Relaxed structures from a DFT study of W on an outer site of N in free-standing monolayer WSi2N4

They can include metastable forms and reference structures, such as a clean host or a free molecule. Learned potentials proposed many of the starting structures, and made any amorphous part.

A slab (N143Si72W37, net moment 3 μB), relaxed in rev-vdW-DF2:
252
Lattice="17.4433 0 0 -8.7216 15.1063 0 0 0 23" pbc="T T F"
N 1.454 0.839 7.416
N 4.357 0.84 7.406
N 7.264 0.84 7.394
N 10.175 0.839 7.388
N 13.086 0.84 7.394
N 15.994 0.84 7.406
N 0.001 3.353 7.406
N 2.906 3.353 7.406
N 5.812 3.356 7.393
N 8.721 3.356 7.385
N 11.63 3.356 7.385
N 14.538 3.356 7.393
N -1.452 5.871 7.394
N 1.454 5.87 7.398
N 4.359 5.871 7.394
N 7.267 5.874 7.385
N 10.175 5.875 7.382
N 13.084 5.874 7.385
N -2.907 8.393 7.388
N 0 8.391 7.393
N 2.907 8.391 7.393
N 5.814 8.393 7.388
N 8.721 8.393 7.385
N 11.629 8.393 7.385
N -4.363 10.913 7.394
N -1.455 10.911 7.393
N 1.454 10.91 7.393
N 4.362 10.911 7.393
N 7.27 10.913 7.394
N 10.175 10.913 7.393
N -5.817 13.431 7.406
N -2.911 13.43 7.398
N -0.002 13.429 7.393
N 2.909 13.428 7.393
N 5.818 13.43 7.398
N 8.724 13.431 7.406
Si 0.001 1.678 7.912
Si 2.906 1.678 7.912
Si 5.812 1.679 7.895
Si 8.721 1.678 7.885
Si 11.629 1.678 7.885
Si 14.538 1.679 7.895
Si -1.453 4.194 7.895
Si 1.454 4.193 7.902
Si 4.36 4.194 7.895
Si 7.267 4.196 7.883
Si 10.175 4.196 7.88
Si 13.083 4.196 7.883
Si -2.907 6.713 7.885
Si 0 6.712 7.892
Si 2.907 6.712 7.892
Si 5.814 6.713 7.885
Si 8.721 6.714 7.88
Si 11.629 6.714 7.88
Si -4.361 9.232 7.885
Si -1.454 9.231 7.888
Si 1.454 9.231 7.89
Si 4.361 9.231 7.888
Si 7.268 9.232 7.885
Si 10.175 9.232 7.883
Si -0.001 11.75 7.89
Si 2.908 11.75 7.89
Si -5.816 11.751 7.895
Si -2.909 11.751 7.892
Si 5.816 11.751 7.892
Si 8.723 11.751 7.895
Si -7.268 14.268 7.912
Si -4.363 14.269 7.902
Si -1.455 14.268 7.892
Si 1.454 14.267 7.888
Si 4.363 14.268 7.892
Si 7.271 14.269 7.902
N 5.809 1.681 9.639
N 8.721 1.678 9.628
N 11.629 1.678 9.628
N 14.542 1.681 9.639
N -1.453 4.19 9.639
N 1.453 4.191 9.646
N 4.36 4.19 9.639
N 7.268 4.196 9.626
N 10.175 4.196 9.623
N 13.082 4.196 9.626
N -2.907 6.714 9.628
N 0.001 6.712 9.635
N 2.907 6.712 9.635
N 5.814 6.714 9.628
N 8.722 6.714 9.623
N 11.629 6.714 9.623
N -4.361 9.232 9.628
N -1.453 9.232 9.631
N 1.454 9.231 9.633
N 4.36 9.232 9.631
N 7.268 9.232 9.628
N 10.175 9.232 9.626
N -0.001 11.75 9.633
N 2.908 11.75 9.633
N -5.819 11.753 9.639
N -2.909 11.751 9.635
N 5.816 11.751 9.635
N 8.726 11.753 9.639
N -4.365 14.27 9.646
N -1.456 14.268 9.635
N 1.454 14.267 9.631
N 4.363 14.268 9.635
N 7.273 14.27 9.646
N 0.003 1.677 9.658
N 2.905 1.677 9.658
N -7.268 14.27 9.658
W 0 0 10.912
W 2.907 0 10.913
W 5.815 0.001 10.892
W 8.722 0.001 10.884
W 11.628 0.001 10.884
W 14.535 0.001 10.891
W -1.453 2.517 10.904
W 1.454 2.517 10.913
W 4.36 2.517 10.904
W 7.27 2.52 10.882
W 10.175 2.519 10.878
W 13.08 2.52 10.882
W -0.002 5.036 10.891
W 2.909 5.036 10.891
W 5.817 5.036 10.881
W 8.723 5.036 10.876
W 11.628 5.036 10.876
W 14.533 5.036 10.881
W -4.362 7.553 10.878
W -1.454 7.553 10.884
W 1.454 7.553 10.887
W 4.361 7.553 10.884
W 7.269 7.552 10.878
W 10.175 7.552 10.876
W -2.908 10.07 10.884
W 0 10.071 10.885
W 2.907 10.071 10.885
W 5.815 10.07 10.884
W 8.722 10.068 10.882
W 11.628 10.068 10.882
W -7.268 12.589 10.904
W -4.362 12.587 10.892
W -1.454 12.589 10.887
W 1.454 12.589 10.885
W 4.361 12.589 10.887
W 7.269 12.587 10.891
N 5.827 1.683 12.14
N 8.725 1.681 12.133
N 11.625 1.681 12.133
N 14.524 1.683 12.14
N -1.464 4.205 12.14
N 1.454 4.204 12.147
N 4.371 4.205 12.14
N 7.273 4.199 12.132
N 10.175 4.198 12.129
N 13.077 4.199 12.132
N -2.912 6.716 12.133
N -0.002 6.716 12.141
N 2.909 6.716 12.141
N 5.819 6.716 12.133
N 8.723 6.713 12.129
N 11.627 6.713 12.129
N -4.362 9.227 12.133
N -1.455 9.231 12.137
N 1.453 9.232 12.139
N 4.362 9.231 12.137
N 7.269 9.227 12.133
N 10.175 9.226 12.132
N -5.812 11.736 12.14
N -2.906 11.746 12.141
N 0 11.749 12.139
N 2.907 11.749 12.139
N 5.814 11.746 12.141
N 8.719 11.736 12.14
N -4.355 14.263 12.147
N -1.451 14.268 12.141
N 1.454 14.268 12.137
N 4.358 14.268 12.141
N 7.262 14.263 12.147
N 0.012 1.672 12.18
N 2.895 1.672 12.181
N -7.268 14.28 12.18
Si -0.021 1.691 13.938
Si 2.929 1.691 13.939
Si 5.846 1.683 13.882
Si 8.731 1.68 13.876
Si 11.619 1.68 13.876
Si 14.504 1.683 13.882
Si -1.474 4.221 13.882
Si 1.454 4.211 13.89
Si 4.381 4.221 13.882
Si 7.276 4.201 13.876
Si 10.175 4.198 13.872
Si 13.074 4.201 13.876
Si -2.914 6.721 13.876
Si -0.003 6.72 13.885
Si 2.91 6.72 13.885
Si 5.821 6.721 13.876
Si 8.724 6.713 13.872
Si 11.627 6.713 13.872
Si -4.358 9.222 13.876
Si -1.453 9.232 13.881
Si 1.454 9.233 13.882
Si 4.36 9.232 13.881
Si 7.265 9.222 13.876
Si 10.175 9.222 13.876
Si -5.803 11.719 13.882
Si -2.903 11.744 13.885
Si 0.002 11.748 13.882
Si 2.906 11.748 13.882
Si 5.81 11.744 13.885
Si 8.71 11.719 13.882
Si -7.268 14.242 13.937
Si -4.348 14.26 13.89
Si -1.447 14.266 13.885
Si 1.454 14.266 13.881
Si 4.354 14.266 13.885
Si 7.255 14.26 13.89
N 4.426 0.832 14.383
N 7.292 0.839 14.381
N 10.175 0.838 14.378
N 13.059 0.839 14.381
N 15.925 0.832 14.383
N -0.027 3.417 14.383
N 2.934 3.417 14.383
N 5.828 3.365 14.378
N 8.727 3.359 14.374
N 11.624 3.359 14.374
N 14.522 3.365 14.379
N -1.466 5.895 14.381
N 1.453 5.892 14.385
N 4.373 5.895 14.381
N 7.272 5.878 14.373
N 10.175 5.875 14.372
N 13.078 5.878 14.374
N -2.907 8.393 14.377
N 0 8.398 14.381
N 2.907 8.398 14.381
N 5.814 8.393 14.377
N 8.721 8.387 14.373
N 11.63 8.387 14.373
N -4.349 10.89 14.381
N -1.449 10.907 14.381
N 1.454 10.91 14.381
N 4.356 10.907 14.381
N 7.256 10.89 14.381
N 10.175 10.894 14.379
N -5.776 13.375 14.383
N -2.893 13.419 14.385
N 0.005 13.425 14.381
N 2.903 13.425 14.381
N 5.8 13.419 14.385
N 8.683 13.375 14.383
W 1.453 0.838 15.618

A slab (N143Si72W37, charge -1, net moment 2 μB), relaxed in rev-vdW-DF2:
252
Lattice="17.4433 0 0 -8.7216 15.1063 0 0 0 23" pbc="T T F"
N 10.175 0.838 7.347
N 8.72 3.356 7.343
N 11.63 3.356 7.343
N 7.266 5.874 7.343
N 10.175 5.875 7.339
N 13.084 5.874 7.343
N -2.906 8.393 7.347
N 5.814 8.393 7.347
N 8.721 8.394 7.343
N 11.629 8.394 7.343
N 1.454 0.839 7.391
N 4.354 0.84 7.376
N 7.263 0.84 7.356
N 13.087 0.84 7.356
N 15.996 0.84 7.376
N 0.002 3.351 7.376
N 2.905 3.351 7.376
N 5.811 3.355 7.355
N 14.54 3.355 7.355
N -1.451 5.87 7.356
N 1.454 5.868 7.363
N 4.359 5.87 7.356
N 0 8.39 7.354
N 2.907 8.39 7.354
N -4.364 10.914 7.356
N -1.456 10.912 7.354
N 1.454 10.91 7.354
N 4.363 10.912 7.354
N 7.271 10.914 7.356
N 10.175 10.914 7.355
N -5.819 13.433 7.376
N -2.913 13.431 7.363
N -0.002 13.429 7.354
N 2.91 13.429 7.354
N 5.821 13.431 7.363
N 8.726 13.433 7.376
Si 7.266 4.195 7.849
Si 10.175 4.196 7.844
Si 13.084 4.195 7.849
Si 8.721 6.714 7.844
Si 11.629 6.714 7.844
Si 10.175 9.234 7.849
Si 0.002 1.677 7.897
Si 2.905 1.677 7.898
Si 5.81 1.679 7.869
Si 8.72 1.678 7.851
Si 11.63 1.678 7.851
Si 14.541 1.679 7.868
Si -1.451 4.192 7.868
Si 1.454 4.191 7.881
Si 4.359 4.192 7.868
Si -2.906 6.713 7.851
Si 0.001 6.71 7.862
Si 2.906 6.71 7.862
Si 5.813 6.713 7.851
Si -4.361 9.233 7.851
Si -1.454 9.232 7.855
Si 1.454 9.23 7.858
Si 4.361 9.232 7.855
Si 7.268 9.233 7.851
Si -5.817 11.753 7.869
Si -2.91 11.752 7.862
Si -0.001 11.75 7.858
Si 2.908 11.75 7.858
Si 5.817 11.752 7.862
Si 8.724 11.753 7.869
Si -7.268 14.27 7.897
Si -4.366 14.27 7.881
Si -1.457 14.268 7.862
Si 1.454 14.267 7.855
Si 4.364 14.268 7.862
Si 7.273 14.27 7.881
N 0.006 1.675 9.638
N 2.902 1.675 9.639
N 5.807 1.679 9.607
N 8.721 1.677 9.59
N 11.629 1.677 9.59
N 14.543 1.68 9.607
N -1.451 4.189 9.607
N 1.454 4.187 9.62
N 4.358 4.189 9.607
N 7.268 4.196 9.588
N 10.175 4.196 9.583
N 13.082 4.196 9.588
N -2.906 6.714 9.59
N 0.001 6.712 9.601
N 2.906 6.712 9.601
N 5.813 6.714 9.59
N 8.721 6.714 9.583
N 11.629 6.714 9.583
N -4.36 9.233 9.59
N -1.453 9.232 9.595
N 1.454 9.231 9.598
N 4.36 9.232 9.595
N 7.267 9.233 9.59
N 10.175 9.232 9.588
N -0.001 11.75 9.598
N 2.908 11.75 9.598
N -5.819 11.755 9.607
N -2.908 11.751 9.601
N 5.816 11.751 9.601
N 8.726 11.755 9.607
N -7.268 14.274 9.639
N -4.368 14.271 9.62
N -1.456 14.267 9.601
N 1.454 14.266 9.595
N 4.363 14.267 9.601
N 7.276 14.271 9.62
W 8.722 0 10.848
W 11.628 0.001 10.848
W 7.27 2.52 10.844
W 10.175 2.519 10.839
W 13.08 2.52 10.844
W 5.817 5.036 10.844
W 8.723 5.036 10.837
W 11.628 5.036 10.837
W 14.533 5.036 10.844
W -4.362 7.553 10.839
W -1.454 7.553 10.848
W 4.362 7.553 10.848
W 7.269 7.553 10.839
W 10.175 7.552 10.837
W -2.907 10.07 10.848
W 5.815 10.07 10.848
W 8.723 10.068 10.844
W 11.628 10.068 10.844
W 0.004 0.002 10.899
W 2.904 0.002 10.899
W 5.815 0.001 10.86
W 14.536 0.001 10.86
W -1.45 2.516 10.879
W 1.454 2.514 10.899
W 4.357 2.516 10.879
W -0.001 5.035 10.86
W 2.908 5.035 10.86
W 1.454 7.553 10.853
W 0 10.071 10.85
W 2.907 10.071 10.85
W -7.268 12.593 10.879
W -4.362 12.588 10.86
W -1.454 12.589 10.854
W 1.454 12.589 10.85
W 4.361 12.589 10.853
W 7.269 12.587 10.86
N 5.833 1.685 12.104
N 8.727 1.683 12.095
N 11.624 1.682 12.095
N 14.518 1.685 12.104
N -1.468 4.209 12.104
N 1.454 4.21 12.118
N 4.376 4.209 12.104
N 7.275 4.2 12.094
N 10.175 4.198 12.09
N 13.076 4.2 12.094
N -2.913 6.716 12.095
N -0.003 6.718 12.107
N 2.91 6.718 12.107
N 5.82 6.716 12.095
N 8.724 6.713 12.09
N 11.627 6.713 12.09
N -4.362 9.225 12.095
N -1.455 9.231 12.102
N 1.454 9.233 12.104
N 4.362 9.231 12.102
N 7.269 9.225 12.095
N 10.175 9.224 12.094
N -5.811 11.73 12.104
N -2.905 11.744 12.107
N 0.001 11.749 12.104
N 2.906 11.749 12.104
N 5.812 11.744 12.107
N 8.718 11.73 12.104
N -4.349 14.26 12.118
N -1.448 14.268 12.107
N 1.454 14.268 12.102
N 4.355 14.268 12.107
N 7.256 14.26 12.118
N 0.006 1.675 12.172
N 2.901 1.675 12.172
N -7.268 14.275 12.172
Si 5.838 1.68 13.847
Si 8.73 1.68 13.838
Si 11.621 1.68 13.838
Si 14.512 1.679 13.847
Si -1.466 4.216 13.847
Si 4.374 4.216 13.847
Si 7.273 4.199 13.837
Si 10.175 4.198 13.832
Si 13.077 4.199 13.837
Si -2.912 6.72 13.838
Si 5.82 6.72 13.838
Si 8.723 6.713 13.832
Si 11.627 6.713 13.832
Si -4.358 9.224 13.838
Si -1.453 9.232 13.844
Si 1.453 9.233 13.847
Si 4.36 9.232 13.844
Si 7.265 9.224 13.838
Si 10.175 9.226 13.837
Si -5.803 11.728 13.847
Si 0.001 11.749 13.847
Si 2.906 11.749 13.847
Si 8.711 11.728 13.847
Si 1.454 14.266 13.844
Si 1.454 4.206 13.866
Si -0.002 6.718 13.851
Si 2.909 6.718 13.851
Si -2.905 11.745 13.851
Si 5.812 11.746 13.851
Si -4.352 14.262 13.866
Si -1.449 14.267 13.851
Si 4.356 14.267 13.851
Si 7.26 14.262 13.865
Si 0.016 1.67 13.974
Si 2.892 1.67 13.975
Si -7.268 14.284 13.973
N 4.439 0.827 14.346
N 7.295 0.84 14.346
N 10.175 0.839 14.342
N 13.056 0.84 14.346
N 15.912 0.827 14.346
N -0.028 3.43 14.345
N 2.936 3.431 14.346
N 5.83 3.366 14.342
N 8.727 3.36 14.337
N 11.623 3.36 14.337
N 14.521 3.366 14.342
N -1.468 5.897 14.346
N 4.375 5.897 14.346
N 7.274 5.878 14.336
N 10.175 5.875 14.334
N 13.077 5.878 14.337
N -2.907 8.392 14.342
N -0.001 8.399 14.348
N 2.908 8.399 14.348
N 5.814 8.392 14.342
N 8.721 8.386 14.336
N 11.629 8.386 14.337
N -4.348 10.886 14.346
N -1.448 10.906 14.348
N 1.454 10.91 14.348
N 4.356 10.906 14.348
N 7.256 10.886 14.346
N 10.175 10.892 14.341
N -5.765 13.366 14.346
N 0.006 13.425 14.348
N 2.901 13.425 14.348
N 8.672 13.366 14.346
N 1.454 5.898 14.354
N -2.887 13.416 14.354
N 5.794 13.416 14.354
W 1.453 0.838 15.661

A slab (N143Si72W37, charge -2, net moment 1 μB), relaxed in rev-vdW-DF2:
252
Lattice="17.4433 0 0 -8.7216 15.1063 0 0 0 23" pbc="T T F"
N 10.175 0.838 7.34
N 5.809 3.353 7.349
N 8.719 3.355 7.333
N 11.63 3.355 7.333
N 14.541 3.354 7.349
N -1.451 5.869 7.347
N 4.358 5.869 7.348
N 7.265 5.873 7.332
N 10.175 5.874 7.327
N 13.085 5.873 7.331
N -2.906 8.393 7.336
N 0.001 8.39 7.346
N 2.907 8.39 7.346
N 5.813 8.393 7.338
N 8.721 8.394 7.331
N 11.629 8.394 7.331
N -4.364 10.916 7.348
N -1.456 10.913 7.347
N 1.454 10.911 7.348
N 4.364 10.913 7.348
N 7.271 10.916 7.349
N 10.175 10.916 7.348
N -0.003 13.43 7.349
N 2.911 13.43 7.349
N 1.453 0.84 7.394
N 4.352 0.841 7.376
N 7.261 0.84 7.351
N 13.089 0.84 7.351
N 15.998 0.841 7.377
N 0.003 3.349 7.374
N 2.904 3.349 7.374
N 1.454 5.866 7.358
N -5.82 13.435 7.375
N -2.915 13.433 7.36
N 5.823 13.433 7.362
N 8.727 13.435 7.376
Si 7.265 4.194 7.847
Si 10.175 4.194 7.84
Si 13.085 4.194 7.846
Si -2.905 6.713 7.848
Si 5.812 6.712 7.849
Si 8.72 6.714 7.839
Si 11.63 6.714 7.838
Si -4.361 9.234 7.848
Si 7.268 9.234 7.849
Si 10.175 9.235 7.845
Si 0.004 1.677 7.912
Si 2.903 1.677 7.911
Si 5.808 1.678 7.875
Si 8.719 1.677 7.851
Si 11.631 1.677 7.851
Si 14.543 1.678 7.875
Si -1.45 4.191 7.871
Si 1.454 4.189 7.889
Si 4.357 4.191 7.872
Si 0.001 6.71 7.862
Si 2.906 6.71 7.863
Si -1.453 9.232 7.854
Si 1.454 9.231 7.858
Si 4.361 9.232 7.855
Si -5.817 11.755 7.872
Si -2.911 11.753 7.864
Si -0.001 11.751 7.86
Si 2.909 11.751 7.86
Si 5.819 11.753 7.865
Si 8.725 11.755 7.873
Si -7.268 14.272 7.911
Si -4.368 14.271 7.891
Si -1.459 14.269 7.866
Si 1.454 14.267 7.857
Si 4.366 14.269 7.867
Si 7.275 14.271 7.893
N 0.007 1.676 9.649
N 2.899 1.676 9.648
N 5.805 1.678 9.61
N 8.72 1.675 9.587
N 11.63 1.675 9.587
N 14.545 1.679 9.61
N -1.451 4.189 9.606
N 1.453 4.185 9.623
N 4.357 4.188 9.607
N 7.267 4.194 9.583
N 10.174 4.194 9.576
N 13.082 4.195 9.582
N -2.905 6.715 9.583
N 0.001 6.714 9.598
N 2.906 6.713 9.598
N 5.812 6.715 9.585
N 8.72 6.713 9.575
N 11.629 6.713 9.575
N -4.359 9.233 9.583
N -1.452 9.233 9.591
N 1.454 9.232 9.595
N 4.36 9.234 9.592
N 7.266 9.233 9.585
N 10.175 9.231 9.58
N -5.819 11.756 9.606
N -2.909 11.752 9.6
N 0 11.751 9.597
N 2.909 11.751 9.597
N 5.817 11.753 9.601
N 8.727 11.757 9.607
N -7.268 14.277 9.647
N -4.37 14.273 9.625
N -1.457 14.267 9.602
N 1.454 14.266 9.594
N 4.365 14.268 9.603
N 7.279 14.274 9.627
W 8.722 0 10.848
W 11.63 0 10.849
W 7.269 2.519 10.843
W 10.175 2.518 10.835
W 13.081 2.52 10.843
W 5.817 5.036 10.841
W 8.722 5.035 10.831
W 11.627 5.035 10.83
W 14.532 5.037 10.838
W -1.455 7.554 10.845
W 4.362 7.554 10.846
W 7.269 7.552 10.833
W 10.175 7.55 10.829
W 13.081 7.552 10.832
W -2.908 10.07 10.845
W 0 10.071 10.849
W 2.908 10.072 10.849
W 5.816 10.071 10.847
W 8.723 10.067 10.84
W 11.627 10.066 10.838
W 0.007 0.006 10.915
W 2.902 0.004 10.912
W 5.813 0.001 10.865
W 14.539 0.002 10.866
W -1.448 2.516 10.886
W 1.453 2.513 10.915
W 4.354 2.515 10.885
W -0.002 5.036 10.859
W 2.909 5.036 10.86
W 1.454 7.554 10.852
W -7.267 12.595 10.884
W -4.363 12.588 10.863
W -1.455 12.589 10.854
W 1.454 12.589 10.85
W 4.363 12.59 10.855
W 7.272 12.589 10.865
N 5.835 1.686 12.107
N 8.727 1.683 12.093
N 11.623 1.684 12.093
N 14.515 1.687 12.107
N -1.474 4.216 12.099
N 1.454 4.219 12.118
N 4.378 4.213 12.102
N 7.276 4.201 12.089
N 10.175 4.198 12.084
N 13.073 4.202 12.088
N -2.916 6.717 12.089
N -0.005 6.721 12.105
N 2.912 6.721 12.105
N 5.822 6.717 12.091
N 8.724 6.711 12.083
N 11.626 6.711 12.082
N -4.363 9.222 12.089
N -1.456 9.231 12.099
N 1.454 9.234 12.103
N 4.363 9.232 12.1
N 7.27 9.223 12.09
N 10.175 9.219 12.086
N -5.811 11.721 12.1
N -2.905 11.742 12.107
N 0.001 11.749 12.104
N 2.907 11.749 12.105
N 5.814 11.743 12.108
N 8.72 11.724 12.103
N -4.348 14.259 12.126
N -1.447 14.267 12.108
N 1.454 14.268 12.102
N 4.356 14.268 12.109
N 7.258 14.26 12.128
N 0.001 1.681 12.194
N 2.904 1.676 12.189
N -7.265 14.271 12.184
Si 8.728 1.679 13.836
Si 11.621 1.679 13.836
Si -1.465 4.226 13.844
Si 4.365 4.216 13.848
Si 7.269 4.198 13.833
Si 10.174 4.197 13.826
Si 13.079 4.199 13.832
Si -2.914 6.722 13.832
Si 5.819 6.72 13.834
Si 8.722 6.711 13.825
Si 11.627 6.711 13.824
Si -4.357 9.221 13.832
Si -1.453 9.234 13.842
Si 1.454 9.234 13.847
Si 4.362 9.234 13.843
Si 7.265 9.223 13.833
Si 10.175 9.222 13.83
Si -5.801 11.719 13.845
Si 0 11.75 13.848
Si 8.715 11.726 13.849
Si 2.909 11.75 13.848
Si 1.455 14.266 13.845
Si 5.833 1.678 13.854
Si 14.515 1.68 13.853
Si 1.452 4.208 13.871
Si -0.002 6.718 13.852
Si 2.91 6.718 13.852
Si -2.909 11.747 13.854
Si 5.819 11.749 13.855
Si -4.37 14.264 13.885
Si -1.454 14.267 13.855
Si 4.365 14.268 13.856
Si 7.284 14.269 13.885
Si 2.869 1.647 14.029
Si 0.026 1.671 14.047
Si -7.254 14.322 14.02
N 7.299 0.841 14.349
N 10.175 0.84 14.343
N 13.05 0.842 14.349
N 2.934 3.445 14.344
N 5.83 3.369 14.341
N 8.727 3.36 14.334
N 11.622 3.361 14.334
N 14.519 3.372 14.339
N -0.035 3.465 14.342
N -1.474 5.909 14.346
N 4.378 5.903 14.347
N 7.274 5.878 14.334
N 10.175 5.873 14.33
N 13.075 5.879 14.332
N -2.907 8.392 14.34
N -0.001 8.403 14.348
N 2.91 8.403 14.349
N 5.815 8.392 14.341
N 8.721 8.381 14.332
N 11.629 8.381 14.331
N -4.344 10.874 14.346
N -1.448 10.907 14.35
N 7.256 10.878 14.347
N 10.177 10.879 14.338
N -5.756 13.335 14.35
N 4.452 0.826 14.363
N 15.894 0.828 14.365
N 1.455 5.91 14.357
N 1.455 10.912 14.351
N 4.358 10.908 14.35
N 8.676 13.347 14.354
N -2.887 13.414 14.359
N 0.007 13.426 14.351
N 2.904 13.426 14.351
N 5.8 13.416 14.36
W 1.435 0.83 15.673
